Relaxed structures from a DFT study of an N vacancy near the interface of Si2N2O on Si(001)

They can include metastable forms and reference structures, such as a clean host or a free molecule. Learned potentials proposed many of the starting structures, and made any amorphous part.

A periodic cell (H8N49O25Si161, charge +3), relaxed in r2SCAN:
243
Lattice="11.5491 0 0 0 11.5491 0 -0.0578 0.2343 28.0609" pbc="T T T"
N 11.401 0.246 0.089
O 7.461 7.436 0.103
N 3.575 3.458 0.404
Si 9.546 3.928 0.717
Si 6.572 11.502 0.671
Si 1.448 0.414 0.829
Si 5.989 7.677 0.828
Si 9.768 0.113 0.935
Si 5.173 3.765 0.996
Si 1.439 7.901 0.993
Si 10.547 7.859 0.994
Si 2.138 4.07 1.23
Si 5.851 1.827 2.128
Si 9.68 5.91 2.063
Si 6.021 9.669 2.105
Si 1.953 9.921 2.094
Si 9.543 2.07 2.234
Si 5.635 5.786 2.204
Si 9.815 9.717 2.252
Si 1.727 2.108 2.431
Si 1.966 6.056 2.398
Si 7.701 5.846 3.438
Si 3.958 9.787 3.393
Si 3.85 1.914 3.504
Si 7.663 1.988 3.601
Si 11.51 5.816 3.604
Si 7.842 9.652 3.569
Si 0.132 9.81 3.637
Si 11.388 2.064 3.726
Si 3.873 5.958 3.71
Si 7.728 0.045 4.933
Si 3.876 0.058 4.916
Si 3.865 3.897 4.877
Si 7.701 3.958 4.889
Si 7.725 7.729 4.91
Si 0.013 7.806 4.924
Si 3.898 7.924 4.933
Si 11.528 0.12 5.038
Si 11.505 3.975 5.045
Si 1.955 0.08 6.301
Si 5.794 0.069 6.281
Si 1.954 3.893 6.27
Si 5.778 3.936 6.25
Si 9.566 3.938 6.33
Si 1.95 7.796 6.275
Si 5.808 7.812 6.297
Si 9.633 7.768 6.3
Si 9.599 0.061 6.355
Si 5.778 2.016 7.626
Si 1.949 5.833 7.608
Si 5.752 5.847 7.632
Si 1.937 1.999 7.66
Si 9.589 2.008 7.68
Si 9.601 5.85 7.681
Si 1.91 9.705 7.659
Si 5.78 9.724 7.672
Si 9.59 9.685 7.693
Si -0.009 1.989 8.997
Si 3.863 2.011 9.002
Si 7.669 1.998 9.031
Si 0.019 5.782 8.97
Si 3.838 5.801 9.004
Si 7.663 5.815 9.019
Si -0.009 9.683 9.018
Si 3.843 9.706 9.016
Si 7.672 9.713 9.058
Si -0.003 7.708 10.301
Si 3.818 7.743 10.317
Si 7.641 7.751 10.345
Si 3.831 0.105 10.366
Si 7.656 0.101 10.416
Si -0.012 3.888 10.389
Si 3.81 3.894 10.414
Si 7.657 3.897 10.419
Si 11.524 11.628 10.36
Si 9.61 7.69 11.616
Si 1.903 0.138 11.717
Si 1.905 7.729 11.669
Si 5.719 7.681 11.691
Si 9.613 11.624 11.733
Si 1.881 3.876 11.804
Si 5.725 3.854 11.791
Si 9.612 3.866 11.76
Si 5.72 11.642 11.779
Si 9.605 9.609 12.932
Si 1.871 9.705 12.927
Si 9.549 5.834 13.043
Si 5.667 9.626 12.974
Si 1.892 5.849 13.091
Si 5.726 5.787 13.109
Si 1.858 1.971 13.243
Si 5.692 1.976 13.246
Si 9.633 1.955 13.173
Si 7.653 9.457 14.19
Si 3.731 9.622 14.319
Si -0.019 9.767 14.281
Si 11.467 5.969 14.374
Si 7.707 1.901 14.522
Si 7.66 5.729 14.462
Si 3.812 5.767 14.487
Si 3.748 1.944 14.692
Si 11.493 2.008 14.692
Si 7.599 11.306 15.532
Si 3.713 7.741 15.726
Si 7.564 7.685 15.746
Si 11.485 7.948 15.691
Si 11.486 4.173 15.824
Si 7.777 3.85 15.9
Si 3.747 11.38 15.856
Si 11.39 11.444 15.916
Si 3.733 3.972 16.046
Si 5.791 10.633 16.839
Si 9.517 8.167 16.947
Si 1.806 7.784 17.15
Si 5.595 8.126 17.055
Si 9.297 11.054 17.129
Si 5.81 3.658 17.177
Si 1.786 11 17.222
Si 9.692 4.385 17.332
Si 1.729 4.623 17.315
O 9.141 0.97 17.891
N 1.877 9.375 18.004
N 1.629 6.232 18.111
N 9.03 9.555 18.052
N 6.001 2.165 18.18
H 10.079 3.292 18.249
O 1.393 3.452 18.424
O 5.258 7.261 18.447
N 1.898 0.585 18.52
Si 9.723 6.534 18.53
Si 6.058 0.464 18.643
N 6.191 4.669 18.597
N 8.204 7.135 19.125
Si 1.665 2.124 19.287
Si 8.729 1.399 19.386
Si 6.575 3.222 19.427
Si 5.41 5.957 19.43
Si 8.241 8.835 19.51
N 4.777 11.154 19.518
Si 3.257 0.315 19.653
N 10.973 6.94 19.735
Si 1.619 9.407 19.719
N 7.372 0.448 19.805
N 3.316 2.043 19.845
Si 1.061 6.416 19.814
N 8.183 2.978 19.85
H 7.832 6.654 19.939
N 4.021 5.13 20.038
O 6.771 9.384 20.03
O 0.033 9.595 20.014
O 10.009 1.053 20.308
N 2.047 7.855 20.398
Si 4.087 3.385 20.575
N 2.464 10.646 20.623
N 0.753 2.275 20.79
O 5.666 3.048 20.778
O 6.189 6.448 20.839
Si 10.82 8.353 20.75
Si 5.405 10.034 20.757
N 9.207 8.776 20.948
N 1.29 5.133 20.953
Si 10.736 1.958 21.427
Si 2.948 5.384 21.37
Si 7.311 0.335 21.522
N 4.674 8.593 21.46
Si 8.396 3.238 21.558
O 10.017 3.421 21.632
Si 1.464 3.485 21.781
Si 3.014 8.163 21.845
N 3.139 3.754 21.905
H 7.691 4.441 21.981
N 5.793 11.265 21.971
Si 5.866 7.455 22.098
O -0.026 8.187 22.21
Si 2.348 10.923 22.296
N 8.468 10.929 22.309
N 7.897 1.77 22.374
Si 8.628 9.262 22.472
N 3.003 6.604 22.577
O 3.424 0.487 22.754
N 7.173 8.359 22.793
O 0.996 11.562 22.864
H 6.126 2.564 23
N 2.563 9.383 22.989
N 10.475 1.318 23.051
Si 4.968 0.552 23.236
Si 8.917 0.672 23.331
N 1.222 2.811 23.423
N 5.32 2.241 23.525
N 5.374 6.434 23.511
Si 0.47 1.276 23.74
H 6.815 8.66 23.701
Si 11.121 8.083 23.778
N 9.719 9.117 23.874
O 7.986 5.657 24.001
N 10.689 6.457 24.011
Si 3.74 6.152 24.066
N 3.511 4.457 24.422
Si 1.875 3.867 24.648
Si 6.522 5.908 24.603
Si 4.718 3.306 24.692
Si 2.174 9.479 24.652
Si 0.086 5.259 24.805
Si 9.358 5.808 24.83
N 5.23 11.484 24.803
N 0.893 8.305 24.899
N 8.438 11.537 24.889
H 1.735 10.809 24.978
N 10.179 4.313 25.086
H 4.943 10.547 25.063
O 6.14 4.321 25.194
Si 9.217 10.034 25.24
O 0.581 0.968 25.336
N 3.194 6.889 25.521
O 3.508 9.412 25.668
O 6.555 6.954 25.828
N 4.27 2.319 26.034
Si 5.409 1.013 26.092
Si 1.508 7.193 26.085
O 8.156 9.14 26.114
O 10.493 10.551 26.135
N 6.896 1.948 26.178
O 9.04 6.649 26.198
N 9.795 1.708 26.287
N 1.734 3.422 26.322
Si 8.277 0.942 26.354
N 0.522 5.888 26.398
Si 11.043 0.523 26.455
Si 9.89 3.382 26.463
Si 7.825 7.637 26.606
Si 6.93 3.57 26.684
Si 3.623 8.127 26.67
Si 3.009 2.615 27.164
N 8.457 3.935 27.272
Si 0.832 4.495 27.397
N 2.105 7.985 27.487
O 5.449 11.69 27.469
H 10.104 8.243 27.637
O 2.467 1.159 27.729
O 5.914 4.278 27.668
O 4.877 8.164 27.65
N 10.871 3.835 27.784
N 8.174 0.273 27.994

A periodic cell (H8N49O25Si161, charge +3), relaxed in r2SCAN:
243
Lattice="11.5491 0 0 0 11.5491 0 -0.0578 0.2343 28.0609" pbc="T T T"
O 7.412 7.432 0.099
N 11.305 0.243 0.183
N 3.504 3.357 0.419
Si 6.497 11.519 0.651
Si 9.453 3.905 0.781
Si 5.951 7.646 0.845
Si 1.359 0.37 0.903
Si 5.112 3.718 0.944
Si 9.67 0.109 0.98
Si 10.51 7.825 1
Si 1.414 7.852 0.971
Si 2.105 4.025 1.268
Si 5.808 1.82 2.141
Si 9.638 5.892 2.102
Si 5.966 9.662 2.092
Si 1.901 9.869 2.11
Si 5.612 5.737 2.194
Si 9.495 2.057 2.297
Si 9.756 9.684 2.258
Si 1.954 6.029 2.41
Si 1.683 2.078 2.484
Si 3.918 9.772 3.395
Si 3.82 1.902 3.523
Si 7.66 5.83 3.458
Si 7.607 1.978 3.631
Si 11.488 5.797 3.613
Si 7.784 9.636 3.568
Si 0.08 9.778 3.642
Si 3.864 5.944 3.712
Si 11.345 2.04 3.77
Si 3.842 3.889 4.889
Si 7.671 3.95 4.913
Si 7.687 7.718 4.922
Si 11.537 7.783 4.935
Si 3.882 7.911 4.937
Si 3.854 11.589 4.925
Si 7.697 11.573 4.945
Si 11.507 0.087 5.055
Si 11.485 3.964 5.064
Si 1.937 0.068 6.311
Si 5.769 0.056 6.292
Si 1.937 3.889 6.281
Si 5.752 3.932 6.265
Si 9.546 3.932 6.341
Si 1.933 7.788 6.277
Si 5.782 7.809 6.312
Si 9.606 7.758 6.302
Si 9.575 11.596 6.362
Si 5.768 2.009 7.629
Si 1.942 5.829 7.615
Si 5.741 5.844 7.642
Si 1.931 1.991 7.663
Si 9.586 1.998 7.68
Si 9.592 5.844 7.687
Si 1.909 9.693 7.666
Si 5.772 9.717 7.686
Si 9.584 9.673 7.698
Si -0.011 1.991 8.998
Si 3.856 2.013 9.003
Si 7.665 2.001 9.023
Si 0.013 5.786 8.975
Si 3.829 5.804 9.012
Si 7.657 5.816 9.022
Si -0.011 9.682 9.021
Si 3.837 9.705 9.026
Si 7.669 9.712 9.062
Si 0.01 7.71 10.308
Si 3.832 7.742 10.325
Si 7.656 7.751 10.345
Si 3.843 0.11 10.366
Si 7.67 0.108 10.406
Si -0.001 3.889 10.39
Si 3.822 3.894 10.414
Si 7.669 3.895 10.413
Si -0.011 11.631 10.359
Si 9.621 7.704 11.621
Si 1.919 0.147 11.714
Si 1.921 7.737 11.676
Si 5.736 7.694 11.691
Si 9.623 11.637 11.723
Si 5.738 0.109 11.767
Si 1.898 3.883 11.804
Si 5.742 3.861 11.786
Si 9.622 3.874 11.755
Si 9.627 9.63 12.924
Si 1.907 9.718 12.928
Si 9.575 5.84 13.039
Si 5.715 9.647 12.959
Si 5.762 5.795 13.101
Si 1.926 5.853 13.095
Si 1.893 1.979 13.243
Si 5.729 1.987 13.242
Si 9.66 1.965 13.166
Si 7.681 9.503 14.196
Si 3.785 9.653 14.297
Si 0.003 9.793 14.259
Si 11.495 5.975 14.364
Si 7.742 1.915 14.523
Si 7.69 5.748 14.462
Si 3.858 5.78 14.484
Si -0.025 2.015 14.677
Si 3.792 1.96 14.686
Si 7.664 11.337 15.568
Si 7.603 7.715 15.729
Si 3.789 7.774 15.696
Si -0.032 7.969 15.651
Si -0.014 4.173 15.812
Si 3.821 11.397 15.849
Si 7.83 3.865 15.895
Si 11.435 11.461 15.908
Si 3.819 3.982 16.049
Si 9.557 8.191 16.915
Si 5.853 10.661 16.872
Si 1.859 7.832 17.055
Si 5.653 8.151 17.054
Si 5.897 3.658 17.212
Si 1.849 11.015 17.171
Si 9.366 11.079 17.158
Si 9.746 4.393 17.32
Si 1.801 4.635 17.259
O 9.273 0.975 17.973
N 1.696 6.274 18.008
N 1.903 9.398 17.961
N 9.098 9.561 18.053
N 6.098 2.176 18.234
H 10.114 3.315 18.263
O 1.493 3.476 18.416
O 5.321 7.257 18.432
N 1.992 0.587 18.487
Si 9.765 6.552 18.474
N 6.297 4.677 18.621
Si 6.153 0.474 18.695
N 8.261 7.128 19.11
Si 1.761 2.11 19.218
Si 5.515 5.975 19.428
Si 8.832 1.412 19.458
Si 6.668 3.241 19.478
Si 8.3 8.826 19.496
Si 1.121 6.558 19.647
N 4.858 11.172 19.567
Si 3.332 0.307 19.663
N 11.026 7.014 19.653
Si 1.647 9.439 19.671
N 7.474 0.455 19.858
N 3.379 2.042 19.859
N 8.268 2.989 19.934
H 7.931 6.652 19.945
N 4.113 5.137 20.023
O 6.819 9.369 19.956
O 0.074 9.623 20.03
N 2.104 7.889 20.333
O 10.086 1.066 20.424
Si 4.15 3.392 20.582
N 2.489 10.647 20.584
N 0.786 2.322 20.745
N 1.357 5.268 20.747
Si 10.849 8.372 20.743
Si 5.503 10 20.749
O 5.724 3.084 20.812
O 6.265 6.467 20.843
N 9.232 8.765 20.959
Si 1.467 3.716 21.341
Si 3.022 5.472 21.298
N 4.712 8.581 21.435
Si 10.831 1.975 21.531
Si 7.453 0.33 21.579
Si 8.477 3.252 21.647
O 10.114 3.446 21.711
N 3.062 3.818 21.826
Si 3.059 8.144 21.809
N 5.96 11.171 21.975
H 7.781 4.456 22.076
Si 5.896 7.45 22.117
O -0.016 8.154 22.203
Si 2.375 10.822 22.264
N 8.655 10.957 22.344
N 8.015 1.774 22.459
N 3.015 6.594 22.55
Si 8.677 9.272 22.496
O 3.527 0.277 22.72
N 7.152 8.467 22.761
O 1.042 11.476 22.854
N 2.561 9.299 22.959
Si 5.068 0.402 23.192
N 10.684 1.411 23.183
N 5.046 2.121 23.346
Si 9.074 0.704 23.4
H 5.905 2.651 23.417
N 5.365 6.394 23.487
H 6.766 8.816 23.64
O 8.004 6.006 23.836
Si 11.138 8.049 23.78
Si 0.7 1.132 23.891
N 1.928 2.368 23.862
N 9.739 9.084 23.92
N 10.688 6.424 24.008
Si 3.744 6.041 24.056
Si 3.722 2.694 24.244
N 3.357 4.388 24.389
Si 6.568 5.978 24.592
Si 2.222 9.404 24.633
Si 1.742 3.832 24.781
Si 11.476 5.156 24.824
Si 9.277 5.892 24.795
N 5.364 11.436 24.782
N 0.909 8.269 24.887
N 8.498 11.552 24.905
H 1.836 10.751 24.953
N 9.974 4.335 25.121
H 5.234 10.476 25.071
O 6.554 4.489 25.232
Si 9.218 10.025 25.281
O 0.561 0.776 25.466
N 3.174 6.799 25.506
O 3.551 9.316 25.642
O 6.485 7.132 25.741
N 4.005 2.118 25.903
Si 5.346 1.044 26.039
N 6.826 1.979 26.125
Si 1.494 7.124 26.052
O 8.114 9.193 26.145
O 8.953 6.673 26.194
N 9.759 1.723 26.333
O 10.436 10.501 26.261
Si 8.213 0.981 26.354
N 1.613 3.393 26.446
N 0.496 5.818 26.35
Si 10.964 0.488 26.55
Si 9.774 3.406 26.533
Si 6.874 3.639 26.602
Si 7.751 7.689 26.593
Si 3.612 8.035 26.654
Si 2.907 2.51 27.173
N 8.357 3.882 27.402
Si 0.755 4.492 27.474
N 2.077 7.91 27.464
O 5.379 11.751 27.452
O 5.755 4.216 27.577
H 10.059 8.182 27.645
O 4.816 8.092 27.69
O 2.365 1.082 27.799
N 10.777 3.883 27.831
N 8.101 0.304 28.005

A periodic cell (H8N49O25Si161, net moment 1 μB), relaxed in r2SCAN:
243
Lattice="11.5491 0 0 0 11.5491 0 -0.0578 0.2343 28.0609" pbc="T T T"
N 11.415 0.242 0.084
O 7.474 7.438 0.103
N 3.589 3.454 0.389
Si 9.564 3.924 0.739
Si 6.585 11.5 0.689
Si 1.463 0.408 0.837
Si 6.001 7.673 0.843
Si 9.779 0.107 0.946
Si 5.186 3.759 1.001
Si 1.447 7.897 1.002
Si 10.566 7.852 0.997
Si 2.159 4.064 1.236
Si 5.864 1.823 2.118
Si 9.701 5.905 2.061
Si 6.028 9.667 2.104
Si 1.963 9.918 2.088
Si 9.56 2.062 2.233
Si 5.65 5.776 2.2
Si 9.823 9.709 2.25
Si 1.737 2.101 2.422
Si 1.981 6.052 2.396
Si 7.715 5.845 3.431
Si 3.968 9.782 3.392
Si 3.862 1.923 3.499
Si 7.674 1.987 3.595
Si 11.524 5.815 3.605
Si 7.851 9.648 3.57
Si 0.14 9.802 3.637
Si 11.401 2.056 3.721
Si 3.887 5.958 3.711
Si 7.738 0.043 4.927
Si 3.885 0.057 4.906
Si 3.876 3.894 4.872
Si 7.715 3.954 4.879
Si 7.735 7.724 4.911
Si 0.027 7.801 4.927
Si 3.916 7.922 4.935
Si -0.008 0.112 5.033
Si 11.515 3.962 5.033
Si 5.788 3.939 6.245
Si 1.965 0.081 6.301
Si 5.801 0.068 6.277
Si 1.961 3.898 6.264
Si 9.578 3.94 6.326
Si 1.965 7.796 6.278
Si 5.82 7.813 6.305
Si 9.645 7.766 6.303
Si 9.61 0.061 6.351
Si 5.793 2.016 7.618
Si 1.961 5.828 7.603
Si 5.768 5.842 7.628
Si 1.95 2.002 7.654
Si 9.604 2.007 7.672
Si 9.614 5.843 7.676
Si 1.927 9.706 7.656
Si 5.792 9.725 7.672
Si 9.602 9.683 7.687
Si 0.004 1.994 8.997
Si 3.872 2.017 8.998
Si 7.681 2.001 9.026
Si 0.031 5.791 8.972
Si 3.845 5.805 9.001
Si 7.676 5.82 9.018
Si 0.004 9.686 9.018
Si 3.854 9.707 9.021
Si 7.684 9.715 9.059
Si 0.014 7.71 10.309
Si 3.834 7.737 10.319
Si 7.656 7.748 10.348
Si 3.848 0.112 10.37
Si 7.674 0.104 10.418
Si 0.007 3.891 10.395
Si 3.83 3.896 10.417
Si 7.677 3.895 10.419
Si -0.006 11.631 10.365
Si 9.622 7.704 11.62
Si 1.918 0.141 11.723
Si 1.921 7.735 11.677
Si 5.727 7.688 11.689
Si 9.627 11.63 11.734
Si 5.736 0.098 11.777
Si 1.9 3.881 11.808
Si 5.743 3.859 11.789
Si 9.626 3.873 11.764
Si 9.626 9.616 12.941
Si 1.895 9.708 12.944
Si 9.574 5.843 13.049
Si 5.688 9.626 12.973
Si 5.747 5.79 13.112
Si 1.915 5.854 13.102
Si 5.717 1.984 13.25
Si 9.658 1.959 13.18
Si 1.88 1.974 13.253
Si 7.661 9.478 14.185
Si 3.76 9.63 14.323
Si -0.007 9.768 14.284
Si 11.486 5.974 14.38
Si 7.727 1.908 14.525
Si 7.679 5.746 14.464
Si 3.837 5.771 14.493
Si 3.774 1.946 14.695
Si 11.512 2.007 14.699
Si 7.637 11.314 15.544
Si 3.744 7.747 15.737
Si 7.593 7.704 15.745
Si -0.031 7.951 15.702
Si -0.033 4.173 15.832
Si 7.803 3.862 15.901
Si 3.775 11.384 15.869
Si 11.419 11.438 15.933
Si 3.757 3.974 16.055
Si 5.822 10.637 16.837
Si 9.541 8.174 16.946
Si 1.833 7.788 17.142
Si 5.628 8.137 17.054
Si 9.323 11.061 17.122
Si 5.838 3.664 17.168
Si 1.818 11.004 17.213
Si 9.716 4.392 17.328
Si 1.755 4.622 17.307
O 9.174 0.978 17.904
N 1.912 9.379 18.016
N 1.654 6.23 18.12
N 9.057 9.564 18.07
N 6.022 2.168 18.191
H 10.086 3.308 18.265
O 1.421 3.459 18.439
N 1.922 0.585 18.53
Si 9.743 6.541 18.519
O 5.287 7.268 18.458
Si 6.081 0.462 18.637
N 6.214 4.671 18.607
N 8.23 7.138 19.138
Si 1.689 2.125 19.285
Si 8.749 1.401 19.388
Si 6.594 3.224 19.428
Si 5.436 5.962 19.428
Si 8.269 8.841 19.506
N 4.801 11.159 19.531
Si 3.279 0.315 19.654
N 10.995 6.945 19.741
Si 1.645 9.408 19.715
N 7.392 0.45 19.813
Si 1.081 6.417 19.802
N 3.337 2.044 19.859
N 8.199 2.977 19.863
N 4.045 5.135 20.045
H 7.869 6.66 19.957
O 0.063 9.601 20.033
O 6.799 9.385 20.054
O 10.022 1.054 20.324
N 2.069 7.856 20.405
Si 4.108 3.39 20.577
N 2.49 10.645 20.631
N 0.771 2.277 20.794
O 5.686 3.054 20.786
O 6.208 6.448 20.848
Si 10.844 8.353 20.752
Si 5.428 10.038 20.759
N 1.309 5.136 20.956
N 9.233 8.78 20.954
Si 10.757 1.961 21.433
Si 2.966 5.388 21.369
Si 7.331 0.337 21.525
N 4.695 8.598 21.47
Si 8.412 3.235 21.565
O 10.034 3.422 21.645
Si 1.483 3.489 21.779
Si 3.032 8.164 21.846
N 3.157 3.759 21.907
H 7.71 4.438 21.992
N 5.816 11.266 21.98
Si 5.886 7.458 22.101
O -0.006 8.183 22.217
Si 2.367 10.92 22.299
N 8.488 10.93 22.312
N 7.914 1.77 22.385
Si 8.65 9.262 22.472
N 3.023 6.606 22.58
O 3.442 0.481 22.767
N 7.198 8.353 22.8
O 1.016 11.562 22.867
H 6.119 2.575 22.982
N 2.579 9.381 22.994
N 10.493 1.317 23.056
Si 4.988 0.552 23.243
Si 8.934 0.671 23.337
N 1.242 2.809 23.423
N 5.33 2.242 23.523
N 5.393 6.435 23.515
Si 0.488 1.276 23.745
H 6.858 8.632 23.721
Si 11.137 8.08 23.782
N 9.737 9.117 23.875
O 8.003 5.652 24.003
N 10.703 6.455 24.014
Si 3.757 6.151 24.069
N 3.526 4.456 24.422
Si 6.538 5.901 24.607
Si 4.732 3.304 24.698
Si 1.89 3.865 24.652
Si 2.191 9.472 24.657
Si 0.103 5.257 24.812
Si 9.374 5.803 24.835
N 5.25 11.485 24.808
N 0.91 8.3 24.902
N 8.45 11.534 24.89
H 1.752 10.802 24.984
N 10.196 4.311 25.085
H 4.965 10.547 25.067
O 6.151 4.318 25.186
Si 9.231 10.034 25.241
O 0.596 0.964 25.337
N 3.211 6.889 25.52
O 3.528 9.408 25.667
O 6.576 6.949 25.827
N 4.28 2.312 26.03
Si 5.425 1.011 26.103
Si 1.526 7.189 26.093
O 8.167 9.134 26.104
O 10.512 10.55 26.123
N 6.909 1.947 26.173
O 9.056 6.649 26.196
N 9.808 1.707 26.273
N 1.745 3.418 26.318
Si 8.291 0.939 26.363
N 0.541 5.883 26.398
Si 11.057 0.524 26.462
Si 9.902 3.381 26.468
Si 7.842 7.635 26.615
Si 6.946 3.563 26.693
Si 3.64 8.124 26.678
Si 3.019 2.608 27.168
N 8.471 3.935 27.266
Si 0.848 4.488 27.409
N 2.123 7.981 27.487
O 5.467 11.683 27.47
O 4.902 8.158 27.641
H 10.116 8.243 27.639
O 2.474 1.148 27.714
O 5.917 4.274 27.656
N 10.883 3.834 27.78
N 8.188 0.266 27.985

A periodic cell (H8N49O25Si161, charge -1), relaxed in r2SCAN:
243
Lattice="11.5491 0 0 0 11.5491 0 -0.0578 0.2343 28.0609" pbc="T T T"
O 7.408 7.415 0.081
N 11.322 0.211 0.182
N 3.525 3.351 0.429
Si 6.513 11.498 0.657
Si 9.472 3.896 0.766
Si 5.945 7.629 0.827
Si 1.376 0.36 0.9
Si 5.133 3.715 0.943
Si 1.418 7.836 0.948
Si 9.683 0.097 0.982
Si 10.517 7.814 0.99
Si 2.111 4.025 1.248
Si 5.823 1.812 2.118
Si 9.646 5.883 2.084
Si 5.974 9.643 2.075
Si 1.907 9.855 2.085
Si 5.612 5.732 2.183
Si 9.763 9.675 2.249
Si 9.505 2.048 2.278
Si 1.958 6.022 2.394
Si 1.681 2.079 2.457
Si 7.665 5.83 3.448
Si 3.922 9.763 3.386
Si 3.823 1.909 3.501
Si 7.617 1.978 3.618
Si 11.494 5.793 3.603
Si 7.789 9.624 3.562
Si 0.088 9.768 3.631
Si 3.862 5.947 3.704
Si 11.352 2.044 3.757
Si 3.853 0.043 4.9
Si 3.847 3.887 4.866
Si 7.678 3.946 4.894
Si 7.689 7.715 4.915
Si -0.008 7.779 4.923
Si 3.887 7.909 4.928
Si 7.7 11.573 4.925
Si 11.51 0.085 5.031
Si 11.485 3.958 5.047
Si 5.752 3.944 6.249
Si 1.937 0.073 6.296
Si 5.768 0.059 6.275
Si 1.939 3.9 6.265
Si 9.549 3.945 6.332
Si 1.935 7.792 6.272
Si 5.783 7.813 6.311
Si 9.61 7.759 6.298
Si 9.579 11.6 6.346
Si 1.932 2.002 7.647
Si 5.77 2.017 7.61
Si 1.946 5.831 7.608
Si 5.741 5.846 7.637
Si 9.585 2.006 7.664
Si 9.591 5.846 7.685
Si 1.907 9.702 7.658
Si 5.771 9.727 7.678
Si 9.582 9.68 7.69
Si -0.013 2.004 8.989
Si 3.854 2.028 8.991
Si 7.664 2.016 9.011
Si 0.016 5.803 8.975
Si 3.828 5.821 9.012
Si 7.656 5.835 9.022
Si -0.013 9.693 9.019
Si 3.835 9.717 9.024
Si 7.667 9.727 9.059
Si 0.008 7.722 10.314
Si 3.829 7.756 10.331
Si 7.651 7.765 10.348
Si -0.013 0.097 10.357
Si 3.842 0.131 10.363
Si 7.668 0.128 10.402
Si -0.001 3.901 10.391
Si 3.822 3.907 10.415
Si 7.667 3.907 10.41
Si 9.614 7.729 11.624
Si 9.618 0.111 11.72
Si 1.916 0.166 11.715
Si 5.732 7.725 11.696
Si 1.918 7.758 11.686
Si 5.737 0.133 11.764
Si 1.897 3.899 11.809
Si 5.74 3.882 11.788
Si 9.616 3.894 11.757
Si 1.905 9.742 12.942
Si 9.622 9.656 12.931
Si 9.572 5.862 13.045
Si 5.711 9.676 12.967
Si 5.756 5.819 13.104
Si 1.921 5.874 13.106
Si 5.728 2.01 13.25
Si 9.659 1.983 13.173
Si 1.89 1.996 13.254
Si 7.673 9.543 14.202
Si 3.788 9.691 14.305
Si -0.009 9.831 14.259
Si 11.485 6 14.372
Si 7.739 1.935 14.527
Si 3.859 5.807 14.487
Si 7.682 5.771 14.465
Si 3.793 1.982 14.693
Si 11.517 2.044 14.684
Si 11.516 8.007 15.647
Si 7.664 11.363 15.598
Si 7.595 7.745 15.726
Si 3.779 7.809 15.697
Si -0.003 4.201 15.828
Si 7.825 3.885 15.904
Si 3.805 11.423 15.873
Si 11.429 11.49 15.924
Si 3.815 4.01 16.051
Si 9.55 8.215 16.904
Si 5.843 10.673 16.883
Si 1.849 7.877 17.048
Si 5.645 8.159 17.057
Si 5.888 3.657 17.21
Si 1.834 11.08 17.203
Si 9.364 11.11 17.182
Si 9.743 4.412 17.32
Si 1.813 4.668 17.275
O 9.292 0.983 18.031
N 1.695 6.326 17.97
N 1.886 9.442 17.956
N 9.092 9.577 18.055
N 6.065 2.167 18.224
H 10.079 3.334 18.274
O 1.527 3.493 18.38
O 5.314 7.247 18.42
N 1.954 0.639 18.512
Si 9.773 6.575 18.458
N 6.281 4.672 18.612
Si 6.135 0.473 18.714
N 8.257 7.141 19.079
Si 1.704 2.188 19.322
Si 5.48 5.955 19.427
Si 8.824 1.431 19.512
Si 6.6 3.231 19.485
Si 8.289 8.832 19.489
Si 1.136 6.56 19.64
N 11.031 7.053 19.609
N 4.832 11.181 19.575
Si 3.297 0.343 19.662
Si 1.633 9.472 19.669
N 7.463 0.446 19.873
N 3.352 2.042 19.892
N 8.192 2.987 19.949
H 7.902 6.649 19.895
O 6.803 9.367 19.944
N 4.102 5.125 20.015
O 0.056 9.654 20.035
N 2.096 7.932 20.309
O 10.046 1.157 20.521
Si 4.072 3.385 20.646
N 2.478 10.667 20.586
N 0.744 2.444 20.737
N 1.356 5.294 20.676
Si 10.848 8.379 20.721
Si 5.478 9.994 20.741
O 5.667 3.063 20.813
O 6.267 6.466 20.822
N 9.223 8.755 20.949
Si 2.953 5.416 21.251
N 4.705 8.569 21.426
Si 7.442 0.301 21.597
Si 10.845 2.143 21.574
Si 8.346 3.226 21.674
O 9.935 3.505 21.771
Si 1.201 3.855 21.765
Si 3.044 8.117 21.786
N 3.004 3.821 21.852
N 5.954 11.134 21.986
H 7.563 4.376 22.105
Si 5.883 7.431 22.102
O -0.031 8.149 22.188
Si 2.36 10.809 22.262
N 8.661 10.938 22.351
N 7.956 1.735 22.496
N 3.017 6.572 22.513
Si 8.675 9.253 22.491
O 3.53 0.223 22.753
N 7.149 8.444 22.751
N 2.547 9.274 22.94
O 1.022 11.448 22.86
Si 5.067 0.37 23.206
N 10.686 1.452 23.207
Si 9.096 0.706 23.389
N 5.055 2.082 23.372
H 5.916 2.61 23.406
N 5.365 6.367 23.473
H 6.754 8.805 23.622
O 8.018 5.99 23.841
Si 11.139 8.015 23.763
Si 0.712 1.119 23.889
N 9.735 9.052 23.919
N 2.022 2.237 23.986
Si 3.724 5.997 24.01
N 10.702 6.39 23.995
Si 3.732 2.665 24.266
N 3.356 4.359 24.416
Si 6.57 5.949 24.572
Si 2.222 9.377 24.611
Si -0.047 5.071 24.746
Si 1.732 3.764 24.751
Si 9.301 5.864 24.791
N 5.381 11.409 24.799
N 0.904 8.25 24.874
H 1.847 10.722 24.947
N 8.52 11.537 24.905
N 9.972 4.302 25.104
H 5.224 10.455 25.097
O 6.564 4.461 25.222
Si 9.216 10.003 25.273
O 0.536 0.706 25.457
N 3.167 6.779 25.471
O 3.555 9.291 25.625
O 6.485 7.094 25.735
N 4.066 2.124 25.946
Si 5.37 1.026 26.049
Si 1.485 7.086 26.024
N 6.851 1.959 26.137
O 8.097 9.169 26.122
O 8.964 6.656 26.188
N 0.481 5.792 26.317
O 10.414 10.458 26.29
Si 8.232 0.957 26.357
N 9.771 1.7 26.358
N 1.64 3.358 26.459
Si 9.792 3.387 26.523
Si 10.962 0.448 26.555
Si 6.888 3.624 26.598
Si 7.752 7.662 26.575
Si 3.606 7.999 26.623
Si 2.934 2.495 27.181
N 8.374 3.872 27.392
Si 0.772 4.48 27.438
N 2.074 7.879 27.44
O 5.406 11.711 27.452
O 5.785 4.226 27.58
H 10.054 8.178 27.64
O 4.806 8.063 27.672
O 2.4 1.055 27.806
N 10.794 3.871 27.82
N 8.114 0.275 28.005
